Relaxed point defects in CdCuAgSiTe4 (I-4)

Each is one defect in a periodic cell, named by the atoms that it adds and removes. Nearby atoms may have rearranged, and its site needn't be the most stable one. Unless it was free, the lattice is the bulk crystal's, which may come from another functional.

One Te vacancy (Ag6Cd6Cu6Si6Te23, charge +2), relaxed in r2SCAN+rVV10:
47
Lattice="-9.4126 3.1375 -5.9337 -3.1375 9.4126 5.9337 3.1375 9.4126 -5.9337" pbc="T T T"
Ag -6.282 9.426 -8.903
Te -4.617 11.097 -7.455
Te -7.824 13.94 -7.466
Te -7.836 7.658 -7.446
Cu -6.561 12.121 -6.323
Cu -6.377 6.329 -5.87
Cd -9.392 9.482 -5.943
Cu -6.296 18.81 -5.91
Cd -3.139 9.408 -5.782
Te 1.384 7.815 -4.463
Te -1.24 10.95 -4.479
Te -7.64 17.23 -4.46
Te -7.657 4.693 -4.435
Te -4.959 7.832 -4.387
Te -7.664 11.08 -4.371
Si -6.286 3.127 -3.004
Ag -9.399 6.302 -2.993
Si 0.041 9.37 -2.972
Si -6.312 9.451 -2.976
Ag -3.198 18.867 -2.952
Ag -3.149 6.262 -2.922
Ag -9.498 12.605 -2.92
Si -6.491 15.868 -2.741
Ag -2.769 12.2 -2.638
Te -1.536 1.764 -1.54
Te -4.641 4.369 -1.508
Te -7.873 8.063 -1.494
Te -1.593 8.088 -1.508
Te -10.961 10.729 -1.504
Te -4.774 10.816 -1.478
Te -1.615 14.388 -1.533
Te -4.72 17.066 -1.479
Te -7.936 14.351 -1.425
Cd -5.828 6.554 -0.402
Cu -3.022 3.103 0
Cu -3.178 9.45 -0.023
Cd -0.067 12.55 -0.037
Cu -3.175 15.711 0.008
Cd -6.289 12.606 0.074
Te -1.753 4.723 1.46
Te -8.077 10.98 1.471
Te -1.798 10.985 1.48
Te -4.483 14.153 1.517
Te -4.477 7.917 1.569
Si -3.115 6.261 2.931
Si -3.127 12.563 2.947
Cd -3.127 9.389 5.891

One Te vacancy (Ag6Cd6Cu6Si6Te23, charge -2), relaxed in r2SCAN+rVV10:
47
Lattice="-9.4126 3.1375 -5.9337 -3.1375 9.4126 5.9337 3.1375 9.4126 -5.9337" pbc="T T T"
Ag -6.236 9.271 -9.076
Te -4.641 11.066 -7.63
Te -7.83 7.678 -7.434
Te -7.741 13.94 -7.389
Cu -6.2 12.339 -6.135
Cd -9.368 3.236 -5.957
Cu -6.249 6.331 -5.911
Cd -3.101 9.519 -5.863
Cd -4.705 13.847 -4.674
Te -7.501 17.241 -4.565
Te 1.426 7.865 -4.462
Te -1.149 11.026 -4.489
Te -7.589 11.05 -4.457
Te -7.587 4.752 -4.395
Te -4.893 7.913 -4.411
Si -6.007 15.667 -3.078
Si 0.098 9.43 -2.953
Ag -2.951 12.442 -2.978
Ag -9.36 12.682 -2.973
Si -6.162 3.186 -2.946
Si -6.307 9.438 -2.932
Ag -3.249 6.198 -2.834
Ag -9.253 6.427 -2.836
Te -1.583 1.835 -1.572
Te -10.969 10.853 -1.573
Te -1.593 14.423 -1.582
Te -7.797 14.491 -1.552
Te -1.575 8.131 -1.521
Te -4.693 10.877 -1.54
Te -4.68 17.224 -1.477
Te -4.965 4.657 -1.285
Te -7.597 8.045 -1.307
Cu -3.115 3.344 -0.151
Cu -9.362 9.472 -0.149
Cd -0.015 6.339 0.007
Cu -3.258 9.408 0.033
Cd -0.002 12.631 -0.043
Cd -6.313 12.667 -0.045
Cu -3.158 15.784 -0.038
Te -4.626 7.622 1.245
Te -1.814 11.024 1.44
Te -1.723 4.716 1.538
Te -8.016 11.014 1.45
Te -4.497 14.22 1.504
Si -3.151 6.39 2.849
Ag -6.14 9.352 2.825
Si -3.131 12.613 2.929

One Te vacancy (Ag6Cd6Cu6Si6Te23, charge +1, atomic moments summing to 0.6 μB), relaxed in r2SCAN+rVV10:
47
Lattice="-9.4126 3.1375 -5.9337 -3.1375 9.4126 5.9337 3.1375 9.4126 -5.9337" pbc="T T T"
Ag -6.259 9.429 -8.879
Te -7.851 7.66 -7.436
Te -4.617 11.13 -7.415
Te -7.861 13.954 -7.447
Cu -6.578 12.145 -6.306
Cu -6.35 6.32 -5.897
Cd -9.404 9.483 -5.938
Cu -6.336 18.796 -5.89
Cd -3.112 9.345 -5.849
Te -1.286 10.943 -4.472
Te -7.657 4.709 -4.432
Te -4.965 7.843 -4.398
Te 1.379 7.816 -4.434
Te -7.677 11.079 -4.359
Te -7.62 17.228 -4.388
Si -6.297 3.126 -3.007
Ag -9.412 6.301 -2.975
Si 0.029 9.385 -2.971
Si -6.31 9.451 -2.97
Si -6.219 15.57 -3.025
Ag -3.146 6.269 -2.941
Ag -9.472 12.658 -2.879
Ag -3.226 18.845 -2.918
Ag -2.797 12.225 -2.634
Te -1.544 1.755 -1.534
Te -4.642 4.375 -1.517
Te -7.879 8.074 -1.476
Te -1.602 8.095 -1.504
Te -10.96 10.746 -1.512
Te -4.787 10.822 -1.455
Te -7.888 14.41 -1.465
Te -1.611 14.394 -1.517
Te -4.742 17.03 -1.512
Cd -5.842 6.547 -0.391
Cu -3.045 3.085 0.009
Cu -3.176 9.46 -0.006
Cd -6.354 12.644 0.035
Cd -0.024 12.624 0.022
Cu -3.182 15.74 -0.002
Te -1.767 4.718 1.465
Te -8.084 10.977 1.475
Te -1.793 11.01 1.481
Te -4.487 14.148 1.494
Te -4.482 7.921 1.572
Si -3.121 6.266 2.942
Si -3.143 12.571 2.95
Cd -3.129 9.384 5.912

One Te vacancy (Ag6Cd6Cu6Si6Te23, charge -1, atomic moments summing to 0.6 μB), relaxed in r2SCAN+rVV10:
47
Lattice="-9.4126 3.1375 -5.9337 -3.1375 9.4126 5.9337 3.1375 9.4126 -5.9337" pbc="T T T"
Ag -6.218 9.392 -9.005
Te -7.812 7.688 -7.455
Te -4.584 11.13 -7.547
Te -7.745 13.975 -7.468
Cu -6.298 12.326 -6.17
Cd -9.354 3.228 -5.973
Cu -6.275 6.35 -5.898
Cd -3.067 9.435 -5.886
Cd -4.822 13.835 -4.552
Te 1.414 7.867 -4.493
Te -1.168 11.017 -4.535
Te -7.535 17.271 -4.533
Te -7.589 4.751 -4.398
Te -4.889 7.902 -4.41
Te -7.608 11.065 -4.434
Si -6.163 15.665 -3.053
Si 0.08 9.422 -2.977
Ag -2.905 12.452 -2.967
Ag -9.398 12.67 -2.962
Si -6.132 3.227 -2.94
Ag -9.215 6.483 -2.873
Si -6.287 9.45 -2.936
Ag -3.246 6.199 -2.821
Te -1.576 1.825 -1.579
Te -4.671 10.895 -1.557
Te -1.56 14.423 -1.589
Te -4.675 17.134 -1.571
Te -1.581 8.14 -1.528
Te -10.946 10.819 -1.546
Te -7.828 14.451 -1.512
Te -7.554 8.042 -1.304
Te -4.962 4.682 -1.248
Cu -3.104 3.33 -0.164
Cu -9.322 9.437 -0.125
Cu -3.159 15.751 -0.059
Cd -0.015 6.341 -0.022
Cu -3.251 9.415 0.029
Cd -6.286 12.637 -0.011
Cd 0.002 12.607 -0.045
Te -4.612 7.615 1.227
Te -1.81 11.021 1.44
Te -1.714 4.717 1.517
Te -8.021 11.013 1.473
Te -4.498 14.223 1.51
Si -3.126 6.395 2.835
Ag -6.118 9.35 2.793
Si -3.126 12.614 2.925

One Ag vacancy (Ag5Cd6Cu6Si6Te24, charge -1), relaxed in r2SCAN+rVV10:
47
Lattice="-9.4126 3.1375 -5.9337 -3.1375 9.4126 5.9337 3.1375 9.4126 -5.9337" pbc="T T T"
Ag -6.275 9.408 -8.896
Te -7.748 13.971 -7.611
Te -7.846 7.629 -7.409
Te -4.695 11.194 -7.436
Cu -6.308 12.613 -6
Cd -9.345 15.634 -6.017
Cu -6.341 6.227 -5.873
Cd -3.139 9.412 -5.923
Cd -9.353 3.197 -5.844
Te -7.606 11.011 -4.475
Te -4.922 14.134 -4.46
Te -7.622 17.266 -4.462
Te -4.934 7.847 -4.439
Te 1.343 7.837 -4.442
Te -1.328 10.959 -4.436
Te -7.684 4.791 -4.246
Si -6.266 3.13 -3.001
Si -6.296 9.422 -2.966
Ag -9.409 12.532 -2.963
Ag -3.112 12.571 -2.998
Si -6.29 15.685 -2.983
Ag -3.173 6.26 -2.947
Si 0.015 9.399 -2.93
Te -7.937 7.995 -1.701
Te -1.559 1.794 -1.466
Te -4.704 4.461 -1.464
Te -1.576 8.028 -1.481
Te -11.008 10.782 -1.48
Te -4.684 10.785 -1.529
Te -7.869 14.346 -1.485
Te -1.569 14.341 -1.498
Te -4.711 17.034 -1.501
Cd -6.338 6.34 -0.099
Cu -9.362 9.37 -0.08
Cu -3.15 9.411 -0.008
Cd -6.271 12.546 -0.009
Cu -3.152 15.677 0
Cu -3.089 3.193 0.07
Cd -0.054 6.222 0.09
Te -4.526 7.851 1.48
Te -8.048 10.944 1.473
Te -1.769 10.984 1.474
Te -4.493 14.116 1.518
Te -1.721 4.631 1.686
Si -3.146 6.278 2.935
Ag -6.26 9.427 2.988
Si -3.125 12.538 2.97

One Cd vacancy (Ag6Cd5Cu6Si6Te24, charge -2), relaxed in r2SCAN+rVV10:
47
Lattice="-9.4126 3.1375 -5.9337 -3.1375 9.4126 5.9337 3.1375 9.4126 -5.9337" pbc="T T T"
Ag -6.392 9.534 -9.047
Te -7.809 7.671 -7.498
Te -4.712 11.193 -7.483
Te -7.859 13.903 -7.479
Cd -3.145 9.41 -5.964
Cu -6.312 12.528 -5.969
Cu -6.394 6.229 -5.886
Te -7.742 4.439 -4.669
Te 1.487 8.119 -4.653
Te -4.964 7.825 -4.458
Te -4.946 14.111 -4.463
Te -7.614 17.285 -4.453
Te -7.671 11.004 -4.399
Te -1.372 10.978 -4.434
Ag -9.288 6.142 -3.111
Si -6.301 3.186 -3.048
Ag -3.142 6.262 -2.974
Si 0.022 9.344 -3.044
Si -6.302 9.399 -2.974
Ag -3.15 12.548 -2.967
Si -6.291 15.691 -2.973
Ag -9.541 12.444 -2.824
Te -4.683 4.45 -1.5
Te -7.885 8.024 -1.531
Te -1.572 8.05 -1.504
Te -4.725 10.753 -1.485
Te -7.884 14.344 -1.499
Te -1.574 14.331 -1.51
Te -4.671 17.018 -1.496
Te -1.295 1.667 -1.29
Te -11.214 10.874 -1.275
Cu -3.075 3.027 -0.079
Cu -9.436 9.492 -0.074
Cd -0.005 6.235 0.002
Cd -6.236 6.281 -0.004
Cu -3.139 9.405 0.023
Cd -0.007 12.54 -0.001
Cd -6.303 12.568 0.027
Cu -3.024 15.768 0.074
Te -1.794 4.655 1.498
Te -8.017 10.936 1.549
Te -1.793 10.99 1.531
Te -4.452 14.146 1.475
Te -4.47 7.832 1.551
Si -3.047 6.282 3.028
Si -3.202 12.534 3.02
Ag -6.148 9.528 3.115

One Cd vacancy (Ag6Cd5Cu6Si6Te24, charge -1, atomic moments summing to 0.7 μB), relaxed in r2SCAN+rVV10:
47
Lattice="-9.4126 3.1375 -5.9337 -3.1375 9.4126 5.9337 3.1375 9.4126 -5.9337" pbc="T T T"
Ag -6.391 9.536 -9.058
Te -7.801 7.679 -7.497
Te -4.721 11.185 -7.479
Te -7.848 13.91 -7.475
Cu -6.311 12.527 -5.969
Cu -6.395 6.228 -5.892
Cd -9.415 9.376 -5.921
Cd -3.148 9.405 -5.95
Te -7.73 4.43 -4.681
Te 1.49 8.13 -4.658
Te -4.97 7.825 -4.458
Te -4.945 14.104 -4.459
Te -7.665 11.005 -4.401
Te -1.364 10.97 -4.432
Te -7.611 17.284 -4.447
Ag -9.286 6.129 -3.128
Si -6.307 3.186 -3.025
Ag -3.144 6.269 -2.987
Si 0.03 9.342 -3.02
Si -6.299 9.404 -2.966
Ag -3.149 12.543 -2.969
Si -6.288 15.68 -2.962
Ag -9.538 12.443 -2.846
Te -4.679 4.468 -1.501
Te -7.894 8.014 -1.546
Te -1.572 8.042 -1.505
Te -4.715 10.755 -1.481
Te -7.891 14.336 -1.5
Te -1.579 14.332 -1.514
Te -4.664 17.017 -1.491
Te -1.343 1.678 -1.316
Te -11.19 10.88 -1.278
Cu -3.098 3.042 -0.064
Cu -9.43 9.475 -0.071
Cd -6.248 6.284 0.013
Cu -3.132 9.402 0.019
Cd -0.003 12.545 0.005
Cd -6.295 12.57 0.033
Cu -3.019 15.77 0.085
Te -1.792 4.658 1.506
Te -4.469 7.839 1.546
Te -8.034 10.943 1.538
Te -1.789 10.985 1.524
Te -4.45 14.151 1.481
Si -3.058 6.286 3.031
Si -3.181 12.533 3.021
Ag -6.17 9.515 3.089

One Si vacancy (Ag6Cd6Cu6Si5Te24, charge -4), loosely relaxed in r2SCAN+rVV10:
47
Lattice="-9.4126 3.1375 -5.9337 -3.1375 9.4126 5.9337 3.1375 9.4126 -5.9337" pbc="T T T"
Cd -6.272 12.529 -11.837
Ag -6.161 9.329 -9.022
Si -3.13 12.487 -8.89
Ag -6.314 15.696 -8.745
Te -7.82 7.601 -7.428
Te -4.662 11.125 -7.42
Te -7.858 13.878 -7.274
Cu -6.287 6.097 -5.95
Cd -2.932 9.304 -6.037
Cd -9.371 9.416 -5.935
Cu -6.103 12.545 -5.884
Cu -0.012 12.55 -5.935
Cd -9.35 15.946 -5.863
Cu -6.449 18.859 -5.918
Cd -3.251 15.475 -5.846
Te -4.957 7.847 -4.527
Te 1.377 7.828 -4.359
Te -7.599 10.995 -4.424
Te -1.34 10.99 -4.385
Te -7.5 17.194 -4.37
Te -7.678 4.695 -4.33
Te -5.045 14.183 -4.316
Ag -3.113 6.305 -3.084
Ag -3.256 12.561 -3.115
Si -6.275 9.369 -2.964
Si -0.042 15.706 -2.979
Si 0.05 9.449 -2.93
Ag -9.338 12.688 -2.885
Ag -3.158 18.719 -2.806
Te -4.668 4.506 -1.559
Te -10.981 10.842 -1.595
Te -1.634 14.351 -1.56
Te -7.78 14.474 -1.598
Te -4.766 16.907 -1.607
Te -1.566 1.772 -1.509
Te -1.58 8.069 -1.504
Te -4.757 10.791 -1.478
Te -7.839 8.09 -1.409
Cd -6.504 12.64 -0.093
Cu -3.171 9.443 0.003
Cu -3.151 15.818 -0.036
Te -4.522 7.814 1.437
Te -1.771 11.038 1.447
Te -4.471 14.099 1.405
Te -1.773 4.703 1.514
Te -8.063 10.922 1.517
Si -3.145 12.568 2.935

One Si vacancy (Ag6Cd6Cu6Si5Te24, charge -3, atomic moments summing to 0.7 μB), relaxed in r2SCAN+rVV10:
47
Lattice="-9.4126 3.1375 -5.9337 -3.1375 9.4126 5.9337 3.1375 9.4126 -5.9337" pbc="T T T"
Cd -6.268 12.546 -11.839
Ag -6.16 9.327 -8.963
Si -3.129 12.499 -8.884
Ag -6.31 15.698 -8.77
Te -7.807 7.591 -7.422
Te -4.648 11.12 -7.399
Te -7.861 13.874 -7.32
Cu -6.268 6.089 -5.953
Cd -2.916 9.285 -6.01
Cd -9.371 9.418 -5.937
Cu -6.143 12.541 -5.91
Cu -0.009 12.545 -5.935
Cd -3.251 15.526 -5.857
Cd -9.343 15.876 -5.862
Cu -6.424 18.831 -5.931
Te -4.952 7.842 -4.527
Te 1.383 7.825 -4.372
Te -7.612 11.004 -4.417
Te -1.356 11.006 -4.378
Te -5.084 14.199 -4.362
Te -7.483 17.18 -4.383
Te -7.666 4.701 -4.334
Ag -3.124 6.284 -3.079
Ag -3.266 12.6 -3.062
Si -6.262 9.384 -2.981
Si -0.036 15.699 -2.981
Si 0.026 9.432 -2.938
Ag -9.349 12.679 -2.86
Ag -3.153 18.743 -2.82
Te -10.986 10.825 -1.574
Te -7.766 14.48 -1.618
Te -4.748 16.918 -1.624
Te -1.562 1.781 -1.51
Te -4.679 4.51 -1.532
Te -1.595 8.059 -1.508
Te -4.758 10.808 -1.478
Te -1.625 14.349 -1.531
Te -7.833 8.097 -1.44
Cd -6.52 12.643 -0.088
Cu -3.171 9.448 -0.001
Cu -3.151 15.811 -0.035
Te -4.477 14.097 1.401
Te -1.773 4.701 1.509
Te -4.519 7.825 1.45
Te -8.072 10.923 1.521
Te -1.769 11.018 1.463
Si -3.142 12.573 2.935

One interstitial Te atom (Ag6Cd6Cu6Si6Te25, charge -2), relaxed in r2SCAN+rVV10:
49
Lattice="-9.4126 3.1375 -5.9337 -3.1375 9.4126 5.9337 3.1375 9.4126 -5.9337" pbc="T T T"
Si -3.225 12.362 -8.918
Ag -6.078 8.751 -8.179
Te -7.78 14.182 -7.453
Te -4.819 11.068 -7.407
Te -8.025 7.131 -6.811
Cd -9.174 9.599 -6.249
Cd -2.946 9.459 -6.013
Cu -6.329 12.625 -6.049
Cu -6.33 18.677 -6.005
Cu -5.87 6.183 -5.78
Te -7.515 4.64 -4.457
Te 1.268 8.29 -4.457
Te -7.63 11.101 -4.454
Te -1.428 11.265 -4.491
Te -4.85 14.043 -4.522
Te -4.794 7.99 -4.402
Te -7.417 17.126 -4.284
Te -1.857 4.653 -4.163
Ag -9.46 6.371 -3.289
Si -6.273 9.51 -3.019
Si 0.01 9.811 -3.037
Ag -3.12 18.662 -2.978
Ag -9.48 12.456 -2.885
Ag -3.185 12.625 -2.892
Si -6.048 15.583 -2.943
Ag -3.396 6.414 -2.67
Te -1.58 1.735 -1.701
Te -7.874 8.061 -1.676
Te -1.447 8.22 -1.654
Te -1.454 14.405 -1.749
Te -7.764 14.264 -1.567
Te -4.851 4.342 -1.48
Te -11.053 10.641 -1.539
Te -4.73 10.828 -1.478
Te -4.533 16.906 -1.365
Cu -3.124 9.374 -0.153
Cu -3.022 3.109 -0.145
Cd -6.343 6.289 -0.117
Cd -6.446 12.439 0.092
Cd -0.073 12.557 0.121
Cu -3.464 15.744 0.607
Te -1.697 4.896 1.119
Te -4.516 7.848 1.295
Te -8.146 10.756 1.517
Te -1.836 10.767 1.514
Te -1.56 14.457 1.655
Si -3.123 6.244 2.672
Si -3.014 12.682 2.844
Cd -3.098 9.517 5.763

One interstitial Te atom (Ag6Cd6Cu6Si6Te25, charge -1, atomic moments summing to 0.7 μB), loosely relaxed in r2SCAN+rVV10:
49
Lattice="-9.4126 3.1375 -5.9337 -3.1375 9.4126 5.9337 3.1375 9.4126 -5.9337" pbc="T T T"
Si -3.135 12.352 -8.847
Ag -5.893 8.281 -7.926
Te -4.827 10.997 -7.514
Te -7.792 13.947 -7.542
Te -8.105 7.012 -6.602
Cd -9.256 9.501 -6.066
Cu -6.267 12.516 -6.053
Cd -3.023 9.457 -5.994
Cu -6.331 18.742 -5.974
Cu -5.782 6.362 -5.884
Cd -9.384 15.652 -5.948
Te 1.211 8.387 -4.937
Te -4.854 14.063 -4.564
Te -7.33 4.706 -4.382
Te -7.618 11.074 -4.43
Te -1.437 11.177 -4.421
Te -7.599 17.188 -4.394
Te -4.682 7.914 -4.283
Te 1.21 5.757 -3.422
Ag -9.371 6.262 -3.162
Si -0.039 9.553 -3.083
Ag -9.624 12.547 -3.074
Si -6.183 15.602 -3.08
Si -6.278 9.435 -3.023
Si -0.042 15.671 -3.017
Ag -3.1 18.752 -2.979
Ag -3.206 12.626 -2.891
Ag -3.066 6.153 -2.841
Te -1.604 1.857 -1.706
Te -7.893 14.301 -1.709
Te -7.868 8.047 -1.592
Te -1.518 8.107 -1.561
Te -4.721 4.378 -1.472
Te -11.014 10.737 -1.506
Te -4.751 10.768 -1.509
Te -1.558 14.353 -1.473
Te -4.665 16.956 -1.541
Cd -6.601 12.373 -0.182
Cd -12.274 12.931 -0.227
Cd -6.243 6.296 -0.104
Cu -3.12 9.428 -0.08
Cu -3.054 3.115 -0.029
Cu -3.181 15.586 0.151
Te -4.919 14.018 1.232
Te -1.773 4.804 1.419
Te -4.47 7.854 1.423
Te -1.889 11.086 1.427
Te -8.105 10.79 1.515
Si -3.163 12.877 2.821

One interstitial Ag atom (Ag7Cd6Cu6Si6Te24, charge +1), relaxed in r2SCAN+rVV10:
49
Lattice="-9.4126 3.1375 -5.9337 -3.1375 9.4126 5.9337 3.1375 9.4126 -5.9337" pbc="T T T"
Ag -6.261 9.407 -8.884
Si -3.238 12.55 -8.868
Ag -6.37 15.693 -8.939
Te -7.77 7.64 -7.387
Te -4.768 11.184 -7.391
Te -7.869 13.898 -7.444
Cu -6.338 18.713 -6.068
Cu -6.252 6.269 -5.883
Cd -9.405 9.418 -5.933
Cd -3.159 9.41 -5.904
Cu -6.317 12.579 -5.928
Cd -9.301 21.762 -5.778
Cd -3.238 15.872 -5.745
Te -1.321 10.984 -4.476
Te -7.659 4.733 -4.415
Te -4.871 7.791 -4.389
Te 1.32 7.79 -4.398
Te -7.599 10.963 -4.435
Te -4.946 14.111 -4.421
Te -7.641 17.273 -4.447
Ag -3.141 3.138 -3.134
Si -6.245 9.39 -2.983
Si -0.03 9.402 -2.973
Ag -3.121 12.526 -3.005
Ag -9.348 12.569 -2.983
Si -6.282 15.71 -2.981
Ag -3.134 6.095 -2.926
Te -7.853 8.022 -1.574
Te -10.952 10.768 -1.575
Te -4.713 17.124 -1.561
Te -1.594 8.007 -1.532
Te -4.658 10.734 -1.509
Te -1.584 14.334 -1.538
Te -7.843 14.365 -1.491
Te -1.363 1.753 -1.373
Te -4.888 4.527 -1.352
Cu -3.134 3.129 -0.104
Cd -6.249 12.545 -0.125
Cu -3.107 15.809 -0.14
Cu -3.097 9.384 -0.013
Cd 0.001 12.573 -0.03
Te -1.834 4.723 1.446
Te -8.202 10.985 1.419
Te -4.344 14.121 1.445
Te -1.73 10.953 1.473
Te -4.484 7.943 1.561
Si -3.159 6.282 2.938
Ag -6.273 9.617 2.996
Si -3.002 12.538 2.976

One interstitial Cu atom (Ag6Cd6Cu7Si6Te24, charge +1), relaxed in r2SCAN+rVV10:
49
Lattice="-9.4126 3.1375 -5.9337 -3.1375 9.4126 5.9337 3.1375 9.4126 -5.9337" pbc="T T T"
Ag -6.26 9.407 -8.901
Si -3.258 12.56 -8.887
Ag -6.352 15.709 -8.929
Te -7.773 7.646 -7.392
Te -4.77 11.188 -7.4
Te -7.862 13.9 -7.449
Cd -9.385 15.722 -5.96
Cu -6.255 6.262 -5.898
Cd -9.408 9.415 -5.921
Cd -3.154 9.405 -5.925
Cu -6.319 12.576 -5.928
Cd -3.17 15.797 -5.822
Cd -9.39 21.818 -5.842
Te -1.345 10.971 -4.451
Te -7.684 4.731 -4.445
Te -4.881 7.798 -4.406
Te 1.309 7.787 -4.402
Te -7.604 10.968 -4.427
Te -4.929 14.111 -4.439
Te -7.612 17.287 -4.447
Cu -3.131 3.112 -3.172
Si -6.248 9.389 -2.98
Si -0.029 9.396 -2.964
Ag -3.131 12.537 -2.986
Ag -9.357 12.565 -2.969
Si -6.259 15.713 -2.99
Si -0.021 15.699 -2.971
Ag -3.136 6.141 -2.943
Te -4.809 4.474 -1.452
Te -7.844 8.03 -1.547
Te -1.593 8.011 -1.518
Te -4.665 10.735 -1.502
Te -10.957 10.779 -1.539
Te -1.588 14.331 -1.513
Te -7.828 14.369 -1.504
Te -4.689 17.103 -1.547
Te -1.453 1.814 -1.443
Cu -9.421 9.361 -0.084
Cd -6.259 12.544 -0.113
Cu -3.15 15.745 -0.077
Cu -3.164 3.123 -0.046
Cu -3.096 9.395 -0.003
Te -1.84 4.723 1.462
Te -4.482 7.92 1.545
Te -8.128 11.035 1.481
Te -1.719 10.963 1.472
Te -4.425 14.065 1.505
Ag -6.259 9.58 2.979
Si -2.999 12.535 2.978

One interstitial Cd atom (Ag6Cd7Cu6Si6Te24, charge +1, atomic moments summing to 0.6 μB), relaxed in r2SCAN+rVV10:
49
Lattice="-9.4126 3.1375 -5.9337 -3.1375 9.4126 5.9337 3.1375 9.4126 -5.9337" pbc="T T T"
Ag -6.246 9.435 -8.885
Si -3.273 12.562 -8.855
Ag -6.404 15.691 -8.894
Te -7.778 7.656 -7.433
Te -7.879 13.893 -7.41
Te -4.821 11.185 -7.339
Cu -6.314 18.655 -6.105
Cu -6.332 6.249 -5.901
Cd -9.387 9.411 -5.931
Cd -3.186 9.43 -5.91
Cu -6.368 12.553 -5.883
Cd -9.282 21.719 -5.702
Cd -3.272 15.945 -5.638
Te -1.294 10.978 -4.51
Te -7.744 4.774 -4.402
Te -4.897 7.763 -4.443
Te 1.295 7.775 -4.384
Te -7.634 10.952 -4.378
Te -4.972 14.111 -4.423
Te -7.631 17.292 -4.441
Ag -3.071 12.565 -3.076
Cd -3.234 3.146 -3.035
Si -6.225 9.363 -3.005
Si -0.026 9.416 -2.969
Si -6.289 15.716 -2.974
Ag -3.154 6.147 -2.93
Ag -9.374 12.585 -2.943
Te -7.812 7.98 -1.599
Te -4.559 10.698 -1.619
Te -1.572 7.995 -1.539
Te -10.941 10.764 -1.538
Te -1.587 14.343 -1.542
Te -7.851 14.382 -1.476
Te -4.724 17.13 -1.547
Te -1.343 1.759 -1.363
Te -4.882 4.638 -1.267
Cd -6.231 12.453 -0.305
Cu -3.114 3.176 -0.088
Cu -3.118 15.804 -0.138
Cu -3.069 9.38 -0.031
Cd 0.007 12.603 -0.027
Te -8.05 10.912 1.293
Te -4.397 14.074 1.397
Te -1.803 4.736 1.484
Te -1.714 10.956 1.457
Te -4.438 7.966 1.578
Si -3.138 6.291 2.952
Ag -6.251 9.566 2.984
Si -2.993 12.535 2.951

One interstitial Si atom (Ag6Cd6Cu6Si7Te24, charge +2), relaxed in r2SCAN+rVV10:
49
Lattice="-9.4126 3.1375 -5.9337 -3.1375 9.4126 5.9337 3.1375 9.4126 -5.9337" pbc="T T T"
Cd -6.285 12.512 -11.714
Ag -6.374 9.405 -8.972
Te -4.799 11.209 -7.538
Te -7.847 13.899 -7.511
Te -7.722 7.611 -7.343
Cu -6.298 12.572 -6.002
Cu -6.002 6.275 -5.946
Cd -9.395 9.381 -5.876
Cd -3.195 9.603 -5.947
Cu -6.335 18.808 -5.925
Si -3.018 6.288 -5.694
Te -7.519 4.742 -4.487
Te 1.199 7.771 -4.499
Te -4.877 14.089 -4.547
Te -7.711 17.231 -4.496
Te -4.937 7.989 -4.359
Te -1.342 11.005 -4.435
Te -7.63 11.062 -4.436
Si -6.276 15.653 -3.179
Si -6.279 3.169 -2.953
Ag -9.362 6.243 -3.027
Si -0.039 9.374 -2.981
Ag -9.533 12.403 -3.013
Ag -3.144 12.555 -2.987
Ag -3.161 6.305 -2.942
Si -6.385 9.54 -2.871
Si -0.054 15.692 -2.924
Te -4.765 17.155 -1.694
Te -7.731 14.229 -1.589
Te -4.678 4.483 -1.483
Te -1.563 8.027 -1.461
Te -7.905 8.077 -1.497
Te -4.659 10.772 -1.48
Te -1.684 14.367 -1.477
Te -1.489 1.815 -1.372
Te -11.048 10.762 -1.43
Cd -6.251 6.32 -0.06
Cd -0.038 12.542 -0.13
Cu -3.482 15.644 -0.052
Cu -3.121 3.179 0.043
Cu -3.117 9.388 0.035
Cd -6.239 12.358 0.156
Te -4.504 7.849 1.514
Te -1.707 10.947 1.49
Te -1.806 4.725 1.567
Te -8.132 10.906 1.568
Te -4.45 13.975 1.67
Ag -6.068 9.63 2.88
Si -2.933 12.414 3.114

One interstitial Si atom (Ag6Cd6Cu6Si7Te24, charge +1, atomic moments summing to 0.5 μB), relaxed in r2SCAN+rVV10:
49
Lattice="-9.4126 3.1375 -5.9337 -3.1375 9.4126 5.9337 3.1375 9.4126 -5.9337" pbc="T T T"
Cd -6.286 12.493 -11.69
Ag -6.408 9.406 -8.916
Te -4.784 11.209 -7.517
Te -7.86 13.908 -7.501
Te -7.713 7.589 -7.289
Cu -5.999 6.231 -5.953
Cd -3.155 9.535 -5.999
Cu -6.304 12.578 -5.995
Cd -9.372 9.386 -5.878
Cu 0.016 12.58 -5.882
Cu -6.348 18.795 -5.881
Si -3.027 6.301 -5.755
Te -7.524 4.742 -4.471
Te 1.186 7.767 -4.487
Te -4.893 14.103 -4.539
Te -7.765 17.243 -4.482
Te -4.918 7.975 -4.383
Te -7.605 11.035 -4.428
Te -1.371 11.002 -4.429
Si -6.298 15.679 -3.176
Si -6.275 3.164 -2.95
Ag -9.357 6.261 -3.004
Ag -3.136 6.295 -2.991
Si -0.052 9.383 -2.978
Ag -9.529 12.357 -3.021
Ag -3.174 12.558 -2.96
Si -6.35 9.502 -2.857
Si -0.048 15.681 -2.922
Te -4.72 17.201 -1.8
Te -7.765 14.209 -1.65
Te -4.663 4.485 -1.489
Te -1.563 8.021 -1.458
Te -7.907 8.081 -1.455
Te -1.689 14.378 -1.474
Te -11.047 10.746 -1.415
Te -4.672 10.781 -1.435
Te -1.486 1.779 -1.339
Cd -6.25 6.307 -0.058
Cd -0.085 12.524 -0.102
Cu -3.509 15.709 -0.104
Cu -3.106 9.385 0.038
Cd -6.23 12.459 0.135
Te -4.485 7.832 1.501
Te -8.112 10.949 1.531
Te -1.721 10.926 1.528
Te -1.794 4.725 1.56
Te -4.405 14.009 1.632
Ag -6.035 9.663 2.832
Si -2.96 12.435 3.136
